Relaxed crystal structures

KBaP (P-62m), relaxed in r2SCAN:
{"group": "P-62m", "cell": {"a": 8.383, "c": 4.861}, "sites": [["K", "3f", 0.2481, 0, 0], ["Ba", "3g", 0.5936, 0, 0.5], ["P", "2c", "1/3", "2/3", 0], ["P", "1b", 0, 0, 0.5]]}
